Relaxed structures from a DFT study of interstitial B in SiGe (F-43m); an ordered alloy

They can include metastable forms, forms that only their symmetry keeps from distorting, and reference structures, such as a clean host or a free molecule. Many lattices were held, and may come from another functional. Learned potentials proposed many of the starting structures, and made any amorphous part.

A supercell with the defect (1 B, 108 Ge and 108 Si atoms, charge -1), relaxed in r2SCAN:
217
Lattice="-0.0001 0 -16.6403 16.6402 0 0.0001 0 -16.6402 0" pbc="T T T"
Ge 8.406 -13.969 -16.637
Ge 0.063 -11.031 -16.638
Si 9.642 -1.453 -15.55
Si 6.931 -15.268 -15.256
Si 1.394 -15.249 -15.252
Si 4.168 -12.485 -15.253
Si 9.726 -12.48 -15.265
Si 15.333 -12.398 -15.258
Si 6.942 -9.714 -15.252
Si 12.485 -9.699 -15.251
Si 4.147 -6.945 -15.253
Si 9.704 -6.935 -15.259
Si 15.25 -6.926 -15.254
Si 1.378 -4.152 -15.254
Si 6.867 -4.226 -15.258
Si 12.465 -4.161 -15.261
Si 4.158 -1.389 -15.259
Si 15.252 -1.368 -15.275
Si 1.421 -9.671 -15.243
Ge 11.414 -16.314 -15.042
Si 13.015 -14.697 -14.881
Ge 11.015 -2.75 -13.977
Ge 8.352 -0.074 -13.977
Ge 5.554 -13.873 -13.869
Ge 0.026 -13.843 -13.864
Ge 2.789 -11.087 -13.866
Ge 8.332 -11.102 -13.866
Ge 13.893 -11.065 -13.861
Ge 0.009 -8.303 -13.865
Ge 5.55 -8.324 -13.869
Ge 11.093 -8.316 -13.865
Ge 8.307 -5.558 -13.873
Ge 2.77 -5.543 -13.869
Ge 13.86 -5.541 -13.872
Ge 5.537 -2.786 -13.872
Ge 16.63 -2.761 -13.87
Ge 2.778 0 -13.866
Ge 14.036 -16.602 -13.759
Ge 11.136 -13.68 -13.737
Si 9.751 -15.296 -12.594
Si 12.428 -1.341 -12.597
Si 4.167 -15.254 -12.48
Si 1.407 -12.466 -12.473
Si 6.946 -12.492 -12.481
Si 4.17 -9.706 -12.477
Si 9.714 -9.705 -12.473
Si 15.268 -9.684 -12.472
Si 1.387 -6.921 -12.476
Si 6.931 -6.939 -12.479
Si 12.479 -6.926 -12.48
Si 4.153 -4.16 -12.479
Si 9.697 -4.149 -12.519
Si 15.241 -4.147 -12.485
Si 1.385 -1.379 -12.477
Si 6.945 -1.392 -12.519
Si 15.358 -15.209 -12.386
Si 12.524 -12.357 -12.372
Ge 13.826 -2.733 -11.153
Ge 11.098 -16.632 -11.132
Ge 2.787 -13.865 -11.086
Ge 8.36 -13.906 -11.145
Ge 13.883 -13.846 -11.061
Ge 0.006 -11.088 -11.089
Ge 5.56 -11.098 -11.095
Ge 2.776 -8.318 -11.096
Ge 8.322 -8.321 -11.091
Ge 13.869 -8.306 -11.086
Ge 5.545 -5.548 -11.097
Ge 11.087 -5.531 -11.108
Ge 16.636 -5.533 -11.096
Ge 2.771 -2.77 -11.093
Ge 8.319 -2.774 -11.11
Ge 5.563 -0.006 -11.107
Ge 0.059 -16.634 -11.029
Ge 11.099 -11.024 -11.016
Si 6.953 -15.252 -9.728
Si 12.476 -15.255 -9.716
Si 1.429 -15.242 -9.662
Si 4.174 -12.479 -9.703
Si 9.707 -12.493 -9.721
Si 15.268 -12.466 -9.679
Si 1.391 -9.702 -9.705
Si 6.941 -9.712 -9.704
Si 12.492 -9.658 -9.656
Si 4.16 -6.933 -9.707
Si 9.709 -6.927 -9.71
Si 15.255 -6.918 -9.704
Si 1.38 -4.151 -9.706
Si 6.934 -4.159 -9.715
Si 12.48 -4.139 -9.731
Si 4.165 -1.384 -9.71
Si 9.713 -1.379 -9.732
Si 15.236 -1.384 -9.726
Ge 0.011 -13.864 -8.299
Ge 5.564 -13.876 -8.325
Ge 11.093 -13.871 -8.323
Ge 2.779 -11.094 -8.32
Ge 8.326 -11.11 -8.323
Ge 13.87 -11.084 -8.299
Ge 0 -8.315 -8.321
Ge 5.548 -8.325 -8.323
Ge 11.089 -8.298 -8.286
Ge 2.769 -5.546 -8.324
Ge 8.318 -5.547 -8.324
Ge 13.859 -5.529 -8.328
Ge 5.547 -2.776 -8.325
Ge 11.091 -2.768 -8.331
Ge 16.622 -2.766 -8.327
Ge 2.793 -0.005 -8.29
Ge 8.326 -0.003 -8.33
Ge 13.863 0 -8.323
Si 4.183 -15.255 -6.925
Si 9.709 -15.261 -6.933
Si 15.247 -15.254 -6.93
Si 1.398 -12.474 -6.922
Si 6.944 -12.491 -6.927
Si 12.479 -12.487 -6.93
Si 4.163 -9.709 -6.932
Si 9.712 -9.735 -6.924
Si 15.259 -9.696 -6.922
Si 1.385 -6.931 -6.933
Si 6.933 -6.94 -6.937
Si 12.479 -6.909 -6.926
Si 4.153 -4.16 -6.938
Si 9.704 -4.158 -6.943
Si 15.243 -4.149 -6.931
Si 1.358 -1.381 -6.925
Si 6.935 -1.389 -6.943
Si 12.473 -1.385 -6.934
Ge 8.318 -8.342 -5.556
Ge 5.54 -5.554 -5.554
Ge 2.753 -2.777 -5.558
Ge 8.317 -2.777 -5.554
Ge 2.787 -13.871 -5.545
Ge 8.325 -13.882 -5.534
Ge 13.861 -13.873 -5.539
Ge 0.005 -11.089 -5.54
Ge 5.551 -11.103 -5.548
Ge 11.091 -11.132 -5.515
Ge 2.772 -8.324 -5.548
Ge 13.865 -8.308 -5.547
Ge 11.088 -5.54 -5.545
Ge 16.633 -5.544 -5.55
Ge 13.854 -2.771 -5.538
Ge 5.557 -0.007 -5.543
Ge 11.088 -0.007 -5.536
Ge 16.603 -0.004 -5.515
Si 1.388 -15.253 -4.168
Si 4.173 -12.487 -4.151
Si 15.253 -12.48 -4.162
Si 1.389 -9.705 -4.153
Si 6.939 -9.726 -4.157
Si 12.481 -9.705 -4.169
Si 9.702 -6.952 -4.183
Si 4.156 -6.938 -4.16
Si 15.249 -6.923 -4.154
Si 1.37 -4.156 -4.16
Si 6.924 -4.169 -4.174
Si 12.463 -4.157 -4.155
Si 4.141 -1.391 -4.183
Si 9.693 -1.402 -4.156
Si 6.944 -15.273 -4.147
Si 12.477 -15.259 -4.143
Si 9.723 -12.545 -4.104
Si 15.191 -1.375 -4.107
Ge 0.007 -13.869 -2.782
Ge 5.565 -13.877 -2.764
Ge 2.779 -11.099 -2.773
Ge 8.33 -11.117 -2.766
Ge 13.865 -11.087 -2.782
Ge 5.545 -8.337 -2.778
Ge 11.094 -8.322 -2.78
Ge 16.637 -8.316 -2.774
Ge 8.303 -5.584 -2.804
Ge 2.759 -5.55 -2.778
Ge 13.86 -5.535 -2.769
Ge 5.511 -2.79 -2.804
Ge 11.083 -2.781 -2.763
Ge 16.621 -2.768 -2.769
Ge 2.773 -0.001 -2.78
Ge 8.321 -0.015 -2.754
Ge 11.078 -13.975 -2.679
Ge 13.761 -0.023 -2.682
Si 4.162 -15.26 -1.39
Si 15.26 -15.268 -1.413
Si 1.39 -12.477 -1.385
Si 6.992 -12.536 -1.363
Si 12.467 -12.472 -1.41
Si 4.174 -9.726 -1.381
Si 9.709 -9.71 -1.393
Si 15.256 -9.704 -1.386
Si 6.924 -6.951 -1.395
Si 1.372 -6.923 -1.382
Si 12.474 -6.932 -1.392
Si 4.144 -4.17 -1.395
Si 9.674 -4.202 -1.427
Si 15.203 -4.111 -1.37
Si 1.384 -1.385 -1.395
Si 6.893 -1.419 -1.423
Si 9.816 -15.518 -1.253
Si 12.222 -1.296 -1.265
B 10.769 -0.355 -0.234
Ge 14.021 -13.715 -0.1
Ge 8.19 -2.907 -0.066
Ge 0.008 -16.631 -0.006
Ge 2.779 -13.868 -0.002
Ge 5.58 -11.126 0.001
Ge 11.103 -11.087 -0.002
Ge 2.782 -8.315 -0.005
Ge 8.322 -8.326 -0.003
Ge 13.867 -8.316 -0.003
Ge 5.509 -5.586 -0.015
Ge 11.083 -5.548 -0.013
Ge 16.614 -5.52 -0.001
Ge 2.769 -2.773 -0.004
Ge 13.774 -2.699 -0.009
Ge 5.548 -0.012 -0.01
